Relaxed crystal structures

Mo2Fe3Si (P63/mmc), relaxed in OFR2:
{"group": "P6_3/mmc", "cell": {"a": 4.691, "c": 7.675}, "sites": [["Mo", "4f", "1/3", "2/3", 0.0641], ["Fe", "6h", 0.8287, 0.6574, 0.25], ["Si", "2a", 0, 0, 0]]}
